Relaxed point defects in NaGa5S8 (Cmc21)

Each is one defect in a periodic cell, named by the atoms that it adds and removes. Nearby atoms may have rearranged, and its site needn't be the most stable one. Unless it was free, the lattice is the bulk crystal's, which may come from another functional.

Na in place of one S atom (Ga40Na9S63, charge +1), relaxed in r2SCAN+rVV10:
112
Lattice="7.2897 -7.2396 0 7.2897 7.2396 0 0 0 23.3577" pbc="T T T"
Na 7.285 -6.505 0.142
Na 7.285 -2.738 0.059
S 5.431 -4.553 1.531
S 9.143 -4.555 1.531
S 5.452 -0.999 1.538
S 9.123 -0.997 1.539
S 5.453 2.658 1.546
S 9.12 2.66 1.546
S 1.803 -0.97 1.563
S 12.768 -0.97 1.564
Ga 5.471 -2.773 2.933
Ga 9.104 -2.773 2.931
Ga 1.868 0.846 2.879
Ga 5.434 0.844 2.864
Ga 9.14 0.846 2.865
Ga 12.707 0.847 2.879
Ga 5.524 4.457 2.901
Ga 9.049 4.458 2.901
S 7.287 -6.47 4.28
S 3.624 -2.867 4.325
S 10.95 -2.868 4.325
S 7.287 0.74 4.282
S 3.651 0.948 4.34
S 10.923 0.948 4.34
S 7.288 -2.679 4.368
S 7.287 4.559 4.385
Ga 7.288 -4.608 5.632
Ga 3.637 -0.971 5.63
Ga 10.938 -0.972 5.63
Ga 7.287 2.615 5.625
S 5.365 -4.6 6.828
S 9.21 -4.599 6.828
S 1.717 -0.966 6.829
S 5.562 -0.968 6.825
S 9.014 -0.969 6.826
S 12.858 -0.966 6.828
S 5.368 2.638 6.828
S 9.208 2.638 6.829
Ga 5.466 -2.782 8.313
Ga 9.111 -2.783 8.314
Ga 1.823 0.837 8.33
Ga 5.462 0.835 8.327
Ga 9.113 0.835 8.328
Ga 12.754 0.836 8.329
Ga 5.47 4.455 8.314
Ga 9.107 4.455 8.314
S 7.288 -6.348 9.608
S 7.288 -2.824 9.596
S 3.642 -2.74 9.593
S 10.936 -2.74 9.593
S 3.643 0.784 9.615
S 10.933 0.784 9.614
S 7.288 0.884 9.606
S 7.288 4.411 9.601
Na 7.293 -0.97 11.676
Na 3.646 2.657 11.675
Na 10.937 2.656 11.675
Na 7.292 6.27 11.678
S 5.448 -2.69 13.23
S 9.142 -2.69 13.231
S 1.809 0.92 13.247
S 5.49 0.948 13.219
S 9.1 0.947 13.219
S 12.78 0.92 13.247
S 5.453 4.552 13.24
S 9.136 4.552 13.241
Ga 5.409 -0.864 14.537
Ga 9.183 -0.863 14.539
Ga 5.516 -4.499 14.56
Ga 9.073 -4.5 14.56
Ga 1.874 -0.886 14.58
Ga 12.716 -0.887 14.58
Ga 5.529 2.745 14.566
Ga 9.062 2.744 14.566
S 7.295 -0.721 15.94
S 7.295 -4.567 16.046
S 3.66 2.845 15.986
S 10.931 2.845 15.987
S 7.296 6.437 16
S 3.665 -0.977 16.061
S 10.927 -0.977 16.063
S 7.296 2.639 16.074
Ga 7.295 -2.586 17.207
Ga 3.648 0.97 17.279
Ga 10.945 0.971 17.281
Ga 7.296 4.567 17.32
S 5.417 -2.699 18.489
S 9.175 -2.698 18.489
S 1.704 0.915 18.455
S 12.889 0.911 18.454
S 5.542 0.955 18.57
S 9.051 0.956 18.571
S 5.371 4.568 18.564
S 9.222 4.571 18.564
Ga 5.907 -4.495 19.944
Ga 8.69 -4.493 19.946
Ga 5.431 -0.913 19.964
Ga 9.163 -0.911 19.966
Ga 1.851 -0.817 19.973
Ga 12.739 -0.819 19.974
Ga 5.346 2.757 20.051
Ga 9.252 2.757 20.05
S 3.353 2.723 21.229
S 11.243 2.724 21.231
S 7.297 -1.017 21.272
S 3.653 -0.8 21.307
S 10.939 -0.801 21.31
S 7.299 2.845 21.283
S 7.295 6.55 21.252
Na 3.408 -2.74 23.252
Na 11.153 -2.74 23.26
Na 7.288 1.025 23.264

Na in place of one S atom (Ga40Na9S63, charge -1), relaxed in r2SCAN+rVV10:
112
Lattice="7.2897 -7.2396 0 7.2897 7.2396 0 0 0 23.3577" pbc="T T T"
S 5.447 -4.539 1.588
S 9.133 -4.539 1.588
S 1.799 -0.917 1.594
S 5.491 -0.919 1.59
S 9.088 -0.919 1.59
S 12.781 -0.917 1.593
S 5.448 2.703 1.593
S 9.132 2.703 1.594
Ga 5.516 -2.73 2.913
Ga 9.064 -2.731 2.913
Ga 1.87 0.893 2.916
Ga 5.421 0.888 2.915
Ga 9.158 0.888 2.915
Ga 12.71 0.892 2.916
Ga 5.516 4.511 2.918
Ga 9.063 4.511 2.918
S 7.29 -6.445 4.336
S 3.645 -2.827 4.334
S 10.935 -2.827 4.334
S 7.29 0.791 4.335
S 7.29 -2.635 4.406
S 3.646 0.984 4.406
S 10.934 0.985 4.406
S 7.29 4.607 4.41
Ga 7.29 -4.571 5.642
Ga 3.646 -0.953 5.641
Ga 10.934 -0.953 5.641
Ga 7.29 2.667 5.64
S 5.371 -4.563 6.861
S 9.208 -4.563 6.861
S 1.732 -0.945 6.867
S 5.56 -0.945 6.865
S 9.02 -0.944 6.866
S 12.848 -0.944 6.867
S 5.377 2.675 6.866
S 9.203 2.675 6.866
Ga 5.468 -2.756 8.351
Ga 9.113 -2.756 8.351
Ga 1.825 0.868 8.351
Ga 5.466 0.865 8.353
Ga 9.114 0.865 8.354
Ga 12.755 0.868 8.351
Ga 5.465 4.484 8.353
Ga 9.115 4.484 8.354
S 7.29 -6.341 9.63
S 7.29 -2.805 9.634
S 3.647 -2.717 9.639
S 10.933 -2.716 9.639
S 3.646 0.826 9.637
S 10.935 0.826 9.638
S 7.29 0.902 9.635
S 7.29 4.434 9.634
Na 7.291 -0.964 11.729
Na 7.289 6.275 11.721
Na 3.655 2.667 11.755
Na 10.929 2.667 11.758
S 1.864 0.8 13.049
S 12.722 0.805 13.054
S 5.445 -2.691 13.192
S 9.139 -2.691 13.188
S 5.431 4.456 13.207
S 9.15 4.453 13.207
S 5.493 0.893 13.271
S 9.09 0.89 13.272
Ga 6.007 -4.585 14.329
Ga 8.58 -4.59 14.32
Ga 1.97 -0.931 14.455
Ga 12.611 -0.928 14.456
Ga 5.49 -0.924 14.602
Ga 9.092 -0.928 14.602
Ga 5.421 2.696 14.609
Ga 9.161 2.694 14.609
S 7.291 6.349 15.818
S 3.409 2.76 15.882
S 11.171 2.761 15.883
S 3.644 -1.003 16.048
S 10.937 -1.003 16.049
S 7.291 -0.826 16.03
S 7.29 2.648 16.06
Na 7.291 -5.717 16.809
Ga 7.284 -2.987 17.157
Ga 3.647 0.973 17.256
Ga 10.933 0.974 17.256
Ga 7.29 4.574 17.297
S 5.548 0.984 18.526
S 9.031 0.984 18.525
S 5.367 4.616 18.518
S 9.212 4.616 18.52
S 5.34 -2.567 18.623
S 9.234 -2.569 18.619
S 1.814 0.991 18.638
S 12.766 0.992 18.638
Ga 5.453 2.79 19.99
Ga 9.126 2.789 19.991
Ga 5.439 -4.326 20.058
Ga 9.139 -4.325 20.058
Ga 1.842 -0.862 20.066
Ga 12.736 -0.862 20.065
Ga 5.454 -0.817 20.061
Ga 9.124 -0.819 20.057
S 7.289 -4.411 21.328
S 3.678 2.762 21.349
S 7.29 2.855 21.264
S 7.288 6.332 21.327
S 7.29 -0.826 21.353
S 3.631 -0.72 21.389
S 10.946 -0.721 21.386
S 10.9 2.76 21.35
Na 7.29 -6.267 23.325
Na 3.634 -2.625 23.345
Na 10.945 -2.622 23.344
Na 7.29 1.042 23.323

Na in place of one S atom (Ga40Na9S63, charge -3), loosely relaxed in r2SCAN+rVV10:
112
Lattice="7.2897 -7.2396 0 7.2897 7.2396 0 0 0 23.3577" pbc="T T T"
S 5.447 -4.541 1.59
S 9.134 -4.541 1.59
S 1.799 -0.92 1.594
S 5.489 -0.92 1.592
S 9.091 -0.921 1.592
S 12.781 -0.92 1.594
S 5.445 2.701 1.597
S 9.135 2.701 1.597
Ga 5.514 -2.731 2.916
Ga 9.066 -2.732 2.916
Ga 1.867 0.89 2.92
Ga 5.423 0.886 2.921
Ga 9.157 0.885 2.92
Ga 12.713 0.89 2.92
Ga 5.515 4.511 2.923
Ga 9.065 4.511 2.923
S 7.29 -6.445 4.34
S 3.646 -2.824 4.338
S 10.934 -2.824 4.339
S 7.29 0.796 4.341
S 7.29 -2.639 4.408
S 3.645 0.981 4.409
S 10.935 0.981 4.408
S 7.29 4.602 4.413
Ga 3.645 -0.952 5.649
Ga 10.935 -0.953 5.65
Ga 7.29 -4.572 5.651
Ga 7.291 2.668 5.651
S 5.374 -4.563 6.87
S 9.206 -4.563 6.869
S 1.736 -0.942 6.876
S 5.556 -0.945 6.874
S 9.024 -0.944 6.874
S 12.844 -0.942 6.876
S 5.378 2.678 6.872
S 9.203 2.678 6.873
Ga 5.463 -2.756 8.369
Ga 9.117 -2.756 8.369
Ga 1.832 0.869 8.372
Ga 5.463 0.867 8.369
Ga 9.117 0.868 8.37
Ga 12.748 0.869 8.372
Ga 5.469 4.485 8.372
Ga 9.111 4.485 8.372
S 7.29 -6.334 9.632
S 7.29 -2.793 9.637
S 10.938 -2.729 9.65
S 7.29 0.9 9.641
S 3.642 -2.729 9.651
S 3.651 0.835 9.656
S 10.93 0.835 9.657
S 7.29 4.456 9.653
Na 7.291 -0.973 11.777
Na 7.29 6.337 11.794
Na 3.624 2.671 11.867
Na 10.96 2.671 11.87
S 5.409 -2.667 13.1
S 9.176 -2.666 13.095
S 1.869 0.835 13.062
S 12.717 0.842 13.07
S 5.514 0.921 13.207
S 9.069 0.919 13.206
S 5.469 4.454 13.187
S 9.112 4.451 13.186
Ga 1.985 -0.907 14.408
Ga 12.597 -0.904 14.41
Ga 5.472 -0.928 14.5
Ga 9.109 -0.93 14.499
Ga 5.923 -4.48 14.566
Ga 8.654 -4.486 14.552
Ga 5.519 2.689 14.594
Ga 9.057 2.687 14.594
S 7.292 6.284 15.795
S 7.291 -0.888 15.922
S 3.668 -0.994 16.011
S 10.913 -0.994 16.011
S 3.719 2.821 15.968
S 10.853 2.822 15.971
S 7.288 2.591 16.097
Na 7.29 -5.792 16.739
Ga 7.285 -3.114 16.905
Ga 3.754 0.978 17.213
Ga 10.824 0.977 17.214
Ga 7.29 4.543 17.28
S 5.374 4.612 18.537
S 9.206 4.612 18.538
S 5.359 -2.565 18.612
S 9.218 -2.566 18.61
S 5.59 0.942 18.589
S 8.989 0.942 18.59
S 1.87 0.992 18.581
S 12.709 0.994 18.581
Ga 5.436 -4.329 20.003
Ga 9.145 -4.329 20.002
Ga 1.845 -0.841 20.035
Ga 12.735 -0.84 20.034
Ga 5.465 2.779 19.994
Ga 9.115 2.779 19.995
Ga 5.462 -0.869 20.088
Ga 9.118 -0.869 20.087
S 7.29 -4.444 21.284
S 3.671 2.752 21.337
S 10.909 2.752 21.337
S 7.29 2.877 21.3
S 7.289 6.358 21.305
S 7.29 -0.871 21.416
S 3.612 -0.719 21.401
S 10.967 -0.718 21.4
Na 7.289 -6.262 23.292
Na 3.628 -2.633 23.311
Na 10.953 -2.631 23.31
Na 7.29 1.049 23.306

Na in place of one S atom (Ga40Na9S63, charge -2, atomic moments summing to 0.6 μB), relaxed in r2SCAN+rVV10:
112
Lattice="7.2897 -7.2396 0 7.2897 7.2396 0 0 0 23.3577" pbc="T T T"
S 5.447 -4.539 1.593
S 9.133 -4.539 1.593
S 1.8 -0.919 1.597
S 5.487 -0.921 1.595
S 9.092 -0.921 1.595
S 12.78 -0.919 1.597
S 5.447 2.701 1.602
S 9.132 2.701 1.602
Ga 5.513 -2.731 2.917
Ga 9.066 -2.731 2.917
Ga 1.867 0.891 2.917
Ga 5.422 0.885 2.918
Ga 9.158 0.885 2.918
Ga 12.712 0.891 2.917
Ga 5.514 4.512 2.921
Ga 9.065 4.512 2.921
S 7.29 -6.444 4.34
S 3.645 -2.825 4.34
S 10.935 -2.825 4.34
S 7.29 0.796 4.341
S 7.29 -2.639 4.409
S 3.645 0.981 4.409
S 10.935 0.981 4.409
S 7.29 4.602 4.413
Ga 7.29 -4.572 5.656
Ga 3.645 -0.952 5.654
Ga 10.935 -0.952 5.654
Ga 7.29 2.668 5.656
S 5.374 -4.562 6.871
S 9.206 -4.562 6.871
S 1.734 -0.942 6.876
S 5.558 -0.943 6.874
S 9.022 -0.943 6.874
S 12.846 -0.942 6.876
S 5.376 2.678 6.873
S 9.204 2.678 6.874
Ga 5.466 -2.754 8.369
Ga 9.114 -2.754 8.368
Ga 1.828 0.869 8.37
Ga 5.467 0.868 8.369
Ga 9.113 0.868 8.37
Ga 12.752 0.869 8.371
Ga 5.466 4.486 8.37
Ga 9.113 4.486 8.371
S 7.29 -6.335 9.638
S 7.29 -2.794 9.642
S 3.645 -2.725 9.649
S 10.935 -2.726 9.649
S 3.65 0.831 9.65
S 7.29 0.899 9.647
S 7.29 4.445 9.647
S 10.931 0.831 9.65
Na 7.292 -0.972 11.781
Na 3.64 2.662 11.835
Na 10.942 2.664 11.837
Na 7.289 6.304 11.771
S 5.426 -2.693 13.144
S 9.158 -2.694 13.14
S 1.866 0.824 13.05
S 12.719 0.832 13.057
S 5.508 0.909 13.235
S 9.075 0.906 13.236
S 5.452 4.46 13.194
S 9.127 4.456 13.193
Ga 1.978 -0.911 14.424
Ga 12.604 -0.907 14.426
Ga 5.966 -4.54 14.477
Ga 8.617 -4.547 14.464
Ga 5.48 -0.933 14.536
Ga 9.102 -0.937 14.537
Ga 5.484 2.697 14.6
Ga 9.094 2.694 14.6
S 7.291 6.317 15.803
S 3.614 2.802 15.931
S 10.961 2.803 15.935
S 3.661 -0.998 16.02
S 10.921 -0.998 16.021
S 7.291 -0.858 15.965
S 7.288 2.619 16.082
Na 7.298 -5.753 16.759
Ga 7.285 -3.047 17.042
Ga 3.72 0.977 17.219
Ga 10.859 0.977 17.22
Ga 7.29 4.562 17.28
S 5.371 4.612 18.524
S 9.209 4.611 18.525
S 5.345 -2.564 18.613
S 9.231 -2.565 18.611
S 1.855 0.989 18.594
S 5.578 0.96 18.563
S 9.001 0.96 18.563
S 12.729 0.99 18.59
Ga 5.436 -4.336 20.01
Ga 9.143 -4.335 20.011
Ga 1.844 -0.851 20.038
Ga 12.735 -0.849 20.035
Ga 5.46 2.785 19.989
Ga 9.12 2.784 19.99
Ga 5.458 -0.845 20.073
Ga 9.12 -0.846 20.071
S 7.289 -4.431 21.287
S 3.67 2.753 21.334
S 10.909 2.752 21.335
S 7.29 2.872 21.283
S 7.288 6.35 21.303
S 7.29 -0.855 21.388
S 3.618 -0.718 21.389
S 10.96 -0.718 21.387
Na 7.29 -6.259 23.284
Na 3.626 -2.628 23.305
Na 10.955 -2.627 23.305
Na 7.29 1.05 23.3

Ga in place of one S atom (Ga41Na8S63, charge +1), relaxed in r2SCAN+rVV10:
112
Lattice="7.2897 -7.2396 0 7.2897 7.2396 0 0 0 23.3577" pbc="T T T"
Na 7.29 0.811 0.05
Na 3.551 -2.714 0.066
Na 11.03 -2.714 0.064
Na 7.29 -6.405 0.244
S 5.44 -4.551 1.539
S 9.141 -4.55 1.539
S 5.473 -0.927 1.549
S 9.108 -0.926 1.549
S 1.812 -0.932 1.584
S 12.77 -0.932 1.583
S 5.47 2.69 1.571
S 9.112 2.689 1.572
Ga 5.518 -2.738 2.883
Ga 9.064 -2.737 2.883
Ga 1.889 0.886 2.906
Ga 5.423 0.88 2.899
Ga 9.158 0.879 2.9
Ga 12.693 0.885 2.907
Ga 5.526 4.49 2.916
Ga 9.055 4.49 2.916
S 7.291 -6.44 4.299
S 3.654 -2.835 4.304
S 10.928 -2.835 4.304
S 7.29 0.778 4.312
S 7.291 -2.641 4.365
S 3.653 0.984 4.387
S 10.928 0.985 4.387
S 7.291 4.603 4.402
Ga 7.291 -4.573 5.626
Ga 3.65 -0.962 5.626
Ga 10.932 -0.961 5.625
Ga 7.291 2.655 5.63
S 5.372 -4.566 6.84
S 9.21 -4.566 6.84
S 1.73 -0.948 6.839
S 5.568 -0.949 6.843
S 9.015 -0.949 6.843
S 12.852 -0.948 6.839
S 5.371 2.669 6.844
S 9.211 2.67 6.843
Ga 5.472 -2.759 8.329
Ga 9.11 -2.759 8.329
Ga 1.826 0.862 8.325
Ga 5.468 0.86 8.33
Ga 9.115 0.861 8.329
Ga 12.756 0.862 8.325
Ga 5.47 4.481 8.326
Ga 9.113 4.481 8.326
S 7.291 -6.326 9.609
S 7.291 -2.814 9.621
S 3.647 -2.705 9.612
S 10.936 -2.705 9.612
S 3.645 0.807 9.616
S 10.937 0.807 9.616
S 7.292 0.912 9.617
S 7.291 4.426 9.614
Na 3.651 2.674 11.644
Na 10.935 2.674 11.644
Na 7.293 6.291 11.639
Na 7.294 -0.948 11.653
S 1.809 0.923 13.247
S 12.776 0.922 13.247
S 5.448 -2.692 13.261
S 9.139 -2.692 13.261
S 5.49 0.926 13.255
S 9.097 0.925 13.255
S 5.461 4.555 13.257
S 9.125 4.555 13.257
Ga 5.513 -4.509 14.568
Ga 9.07 -4.508 14.568
Ga 1.864 -0.875 14.581
Ga 5.413 -0.879 14.58
Ga 9.173 -0.88 14.581
Ga 12.721 -0.876 14.581
Ga 5.524 2.74 14.569
Ga 9.062 2.741 14.568
S 7.292 -0.792 16
S 3.659 2.85 15.995
S 10.925 2.852 15.996
S 7.293 6.47 16.033
S 7.292 -4.634 16.062
S 3.632 -0.969 16.082
S 10.953 -0.968 16.083
S 7.293 2.64 16.08
Ga 7.294 -2.692 17.25
Ga 3.653 0.978 17.282
Ga 10.93 0.979 17.282
Ga 7.292 4.578 17.291
S 5.328 -2.685 18.443
S 9.263 -2.683 18.439
S 5.588 0.944 18.53
S 8.995 0.943 18.531
S 1.794 1.026 18.605
S 12.786 1.031 18.611
S 5.41 4.571 18.593
S 9.174 4.569 18.594
Ga 5.379 -0.902 19.895
Ga 9.207 -0.902 19.895
Ga 1.83 -0.823 20.021
Ga 12.756 -0.823 20.02
Ga 5.529 2.741 20.037
Ga 9.045 2.741 20.038
Ga 5.216 -4.432 20.147
Ga 9.358 -4.432 20.135
Ga 7.288 -3.624 21.002
S 7.293 -1.255 21.203
S 3.666 -0.913 21.302
S 10.92 -0.911 21.301
S 7.293 6.608 21.308
S 3.826 2.589 21.432
S 10.745 2.587 21.437
S 7.287 2.73 21.376

Ga in place of one S atom (Ga41Na8S63, charge +3), loosely relaxed in r2SCAN+rVV10:
112
Lattice="7.2897 -7.2396 0 7.2897 7.2396 0 0 0 23.3577" pbc="T T T"
Na 3.548 -2.673 0.065
Na 11.035 -2.674 0.065
Na 7.291 0.792 0.063
Na 7.291 -6.379 0.221
S 5.43 -4.545 1.539
S 9.152 -4.544 1.54
S 1.803 -0.928 1.584
S 5.473 -0.926 1.555
S 9.109 -0.925 1.554
S 12.779 -0.928 1.584
S 5.473 2.691 1.572
S 9.109 2.691 1.572
Ga 5.515 -2.736 2.894
Ga 9.066 -2.736 2.894
Ga 1.886 0.888 2.911
Ga 5.424 0.879 2.91
Ga 9.158 0.879 2.909
Ga 12.695 0.888 2.911
Ga 5.524 4.495 2.922
Ga 9.058 4.495 2.922
S 7.291 -6.444 4.301
S 3.652 -2.839 4.311
S 10.93 -2.839 4.311
S 7.291 0.774 4.319
S 7.291 -2.636 4.37
S 3.652 0.989 4.392
S 10.93 0.989 4.392
S 7.291 4.606 4.405
Ga 7.291 -4.572 5.617
Ga 3.65 -0.96 5.619
Ga 10.932 -0.96 5.618
Ga 7.291 2.656 5.623
S 5.371 -4.566 6.839
S 9.211 -4.566 6.839
S 1.727 -0.948 6.837
S 5.57 -0.949 6.842
S 9.012 -0.949 6.843
S 12.855 -0.948 6.837
S 5.369 2.67 6.843
S 9.213 2.67 6.843
Ga 5.47 -2.759 8.314
Ga 9.112 -2.759 8.314
Ga 1.827 0.861 8.309
Ga 5.468 0.86 8.314
Ga 9.114 0.861 8.315
Ga 12.756 0.861 8.309
Ga 5.469 4.482 8.31
Ga 9.113 4.482 8.31
S 7.291 -6.329 9.61
S 7.291 -2.814 9.62
S 3.645 -2.706 9.616
S 10.937 -2.706 9.616
S 3.645 0.807 9.618
S 10.937 0.807 9.617
S 7.291 0.914 9.618
S 7.291 4.431 9.614
Na 7.293 -0.95 11.666
Na 3.654 2.669 11.664
Na 10.932 2.669 11.664
Na 7.293 6.291 11.662
S 5.444 -2.698 13.258
S 9.14 -2.698 13.258
S 1.807 0.915 13.257
S 5.491 0.922 13.256
S 9.094 0.923 13.256
S 12.778 0.915 13.256
S 5.46 4.546 13.261
S 9.125 4.547 13.261
Ga 5.512 -4.511 14.579
Ga 9.072 -4.511 14.579
Ga 1.863 -0.886 14.594
Ga 5.413 -0.885 14.584
Ga 9.171 -0.884 14.584
Ga 12.72 -0.885 14.594
Ga 5.524 2.734 14.583
Ga 9.059 2.735 14.583
S 7.292 -0.786 16.002
S 3.656 2.845 16.002
S 10.928 2.849 16.001
S 7.291 6.464 16.034
S 7.292 -4.64 16.068
S 3.639 -0.985 16.087
S 10.944 -0.985 16.088
S 7.292 2.629 16.086
Ga 7.293 -2.69 17.232
Ga 3.658 0.966 17.278
Ga 10.925 0.968 17.274
Ga 7.292 4.57 17.297
S 5.337 -2.686 18.456
S 9.249 -2.687 18.455
S 9 0.948 18.534
S 5.586 0.951 18.532
S 1.776 0.996 18.583
S 12.804 0.995 18.586
S 5.406 4.566 18.597
S 9.177 4.566 18.597
Ga 5.366 -0.879 19.906
Ga 9.214 -0.882 19.908
Ga 9.379 -4.472 20.05
Ga 1.83 -0.838 20.036
Ga 12.759 -0.839 20.038
Ga 5.529 2.746 20.043
Ga 9.052 2.746 20.042
Ga 5.201 -4.47 20.051
Ga 7.29 -3.57 20.936
S 7.288 -1.235 21.208
S 3.667 -0.872 21.317
S 10.918 -0.873 21.313
S 7.296 6.585 21.318
S 3.79 2.629 21.426
S 10.789 2.629 21.427
S 7.291 2.693 21.388

Ga in place of one S atom (Ga41Na8S63, charge -1), loosely relaxed in r2SCAN+rVV10:
112
Lattice="7.2897 -7.2396 0 7.2897 7.2396 0 0 0 23.3577" pbc="T T T"
Na 3.801 -2.777 0.032
Na 10.778 -2.775 0.031
Na 7.294 0.897 0.032
Na 7.293 -6.342 0.152
S 1.975 -1.034 1.368
S 12.608 -1.036 1.368
S 5.454 2.611 1.521
S 9.127 2.612 1.522
S 5.426 -4.652 1.621
S 9.154 -4.649 1.62
S 5.546 -1.011 1.602
S 9.036 -1.007 1.602
Ga 5.48 4.479 2.771
Ga 9.099 4.481 2.771
Ga 5.552 -2.84 2.938
Ga 9.028 -2.837 2.937
Ga 1.949 0.661 2.913
Ga 12.632 0.658 2.913
Ga 5.47 0.826 2.887
Ga 9.112 0.829 2.889
Ga 7.29 -6.6 4.267
S 3.621 -2.83 4.302
S 10.958 -2.83 4.302
S 7.291 0.831 4.349
S 7.29 4.692 4.252
S 7.29 -2.716 4.447
S 3.763 0.982 4.373
S 10.82 0.984 4.373
Ga 3.692 -0.934 5.585
Ga 10.888 -0.933 5.584
Ga 7.29 2.767 5.566
Ga 7.291 -4.711 5.729
S 1.751 -0.836 6.815
S 12.828 -0.837 6.815
S 5.379 2.773 6.822
S 9.201 2.773 6.821
S 5.571 -0.907 6.888
S 9.011 -0.907 6.888
S 5.34 -4.436 6.957
S 9.241 -4.436 6.958
Ga 1.85 0.969 8.336
Ga 5.474 0.951 8.293
Ga 9.106 0.952 8.292
Ga 12.731 0.969 8.335
Ga 5.471 4.579 8.302
Ga 9.109 4.579 8.301
Ga 5.466 -2.67 8.422
Ga 9.114 -2.67 8.423
S 7.29 -6.3 9.608
S 3.677 0.887 9.625
S 10.903 0.888 9.624
S 7.291 1.002 9.596
S 7.291 4.501 9.591
S 7.29 -2.74 9.731
S 3.596 -2.587 9.662
S 10.984 -2.586 9.662
Na 3.656 2.734 11.633
Na 10.923 2.735 11.632
Na 7.29 6.32 11.634
Na 7.29 -0.821 11.658
S 5.453 -2.691 13.257
S 9.127 -2.691 13.258
S 1.809 0.923 13.251
S 5.477 0.928 13.261
S 9.103 0.927 13.261
S 12.77 0.923 13.251
S 5.453 4.542 13.262
S 9.127 4.542 13.262
Ga 5.514 -4.505 14.576
Ga 9.066 -4.505 14.576
Ga 1.869 -0.881 14.582
Ga 5.419 -0.884 14.585
Ga 9.161 -0.884 14.586
Ga 12.711 -0.882 14.582
Ga 5.514 2.736 14.59
Ga 9.066 2.736 14.59
S 7.289 -0.797 16.006
S 3.641 2.828 16.004
S 10.939 2.829 16.004
S 7.29 6.447 16.004
S 7.29 -4.611 16.066
S 3.643 -0.987 16.073
S 10.937 -0.987 16.074
S 7.29 2.638 16.079
Ga 7.29 -2.679 17.306
Ga 3.64 0.95 17.31
Ga 10.94 0.95 17.31
Ga 7.29 4.574 17.318
S 5.377 -2.695 18.531
S 9.203 -2.695 18.531
S 1.729 0.925 18.538
S 5.559 0.935 18.526
S 9.021 0.935 18.526
S 12.851 0.925 18.539
S 5.375 4.56 18.542
S 9.205 4.56 18.542
Ga 5.481 -4.502 20.023
Ga 9.099 -4.502 20.022
Ga 1.825 -0.876 20.044
Ga 5.464 -0.876 20.008
Ga 9.116 -0.876 20.008
Ga 12.755 -0.876 20.044
Ga 5.473 2.744 20.019
Ga 9.107 2.744 20.018
S 7.29 -4.469 21.327
S 3.66 -0.867 21.311
S 7.29 -0.923 21.288
S 10.92 -0.867 21.31
S 3.643 2.666 21.29
S 10.937 2.666 21.29
S 7.29 2.784 21.311
S 7.29 6.33 21.322

Ga in place of one S atom (Ga41Na8S63, charge -3), relaxed in r2SCAN+rVV10:
112
Lattice="7.2897 -7.2396 0 7.2897 7.2396 0 0 0 23.3577" pbc="T T T"
S 5.445 -4.536 1.579
S 9.135 -4.536 1.579
S 1.798 -0.923 1.577
S 5.489 -0.924 1.574
S 9.09 -0.924 1.574
S 12.782 -0.923 1.577
S 5.445 2.705 1.579
S 9.134 2.704 1.579
Ga 5.512 -2.728 2.911
Ga 9.067 -2.728 2.911
Ga 1.868 0.887 2.895
Ga 5.421 0.885 2.893
Ga 9.159 0.885 2.893
Ga 12.712 0.887 2.895
Ga 5.514 4.512 2.912
Ga 9.066 4.512 2.912
S 7.29 -6.44 4.326
S 3.643 -2.822 4.336
S 10.937 -2.822 4.336
S 7.29 0.8 4.323
S 7.29 -2.636 4.406
S 3.645 0.983 4.394
S 10.935 0.983 4.394
S 7.29 4.605 4.407
Ga 7.29 -4.568 5.645
Ga 3.644 -0.948 5.642
Ga 10.935 -0.948 5.642
Ga 7.29 2.671 5.641
S 5.377 -4.558 6.87
S 9.203 -4.558 6.87
S 1.737 -0.931 6.877
S 5.553 -0.935 6.875
S 9.026 -0.935 6.875
S 12.843 -0.931 6.877
S 5.382 2.681 6.873
S 9.198 2.681 6.873
Ga 5.463 -2.749 8.368
Ga 9.117 -2.749 8.368
Ga 1.83 0.877 8.379
Ga 5.467 0.873 8.376
Ga 9.113 0.873 8.376
Ga 12.75 0.877 8.379
Ga 5.468 4.493 8.368
Ga 9.111 4.493 8.368
S 7.29 -6.339 9.646
S 7.29 -2.798 9.639
S 3.641 -2.703 9.652
S 10.938 -2.703 9.652
S 3.651 0.86 9.659
S 7.29 0.884 9.656
S 10.928 0.86 9.659
S 7.29 4.453 9.651
Na 7.291 -1.024 11.822
Na 7.289 6.316 11.813
Na 3.704 2.715 11.866
Na 10.877 2.714 11.866
S 1.914 0.83 13.036
S 12.666 0.831 13.036
S 5.39 -2.729 13.159
S 9.19 -2.73 13.159
S 5.504 0.864 13.198
S 9.076 0.863 13.198
S 5.523 4.495 13.292
S 9.057 4.494 13.291
Ga 5.671 -4.612 14.541
Ga 8.909 -4.613 14.54
Ga 5.443 -0.96 14.539
Ga 9.139 -0.96 14.539
Ga 1.878 -0.84 14.516
Ga 12.702 -0.839 14.517
Ga 5.578 2.64 14.591
Ga 9.002 2.639 14.591
S 3.735 2.831 15.925
S 10.844 2.83 15.925
S 3.642 -0.966 16.032
S 10.939 -0.966 16.032
S 7.291 -0.901 15.969
S 7.291 6.668 15.975
S 7.29 2.377 16.08
Ga 7.29 -5.138 16.215
Ga 7.29 4.549 17.094
Ga 7.29 -2.964 17.206
Ga 3.679 1.002 17.234
Ga 10.9 1.003 17.235
S 1.773 0.979 18.538
S 12.807 0.979 18.538
S 5.398 4.612 18.529
S 9.182 4.613 18.529
S 5.364 -2.591 18.583
S 9.216 -2.591 18.583
S 5.551 0.965 18.572
S 9.028 0.965 18.572
Ga 5.446 -4.404 19.976
Ga 9.132 -4.403 19.976
Ga 1.844 -0.842 20.007
Ga 12.735 -0.842 20.007
Ga 5.461 2.822 19.98
Ga 9.119 2.823 19.98
Ga 5.458 -0.841 20.051
Ga 9.122 -0.841 20.051
S 7.289 -4.39 21.269
S 3.649 2.723 21.312
S 10.93 2.723 21.313
S 7.29 2.873 21.289
S 7.289 6.384 21.296
S 7.29 -0.867 21.357
S 3.64 -0.745 21.372
S 10.94 -0.745 21.373
Na 7.29 -6.219 23.244
Na 3.644 -2.65 23.266
Na 10.934 -2.65 23.266
Na 7.29 1.042 23.256
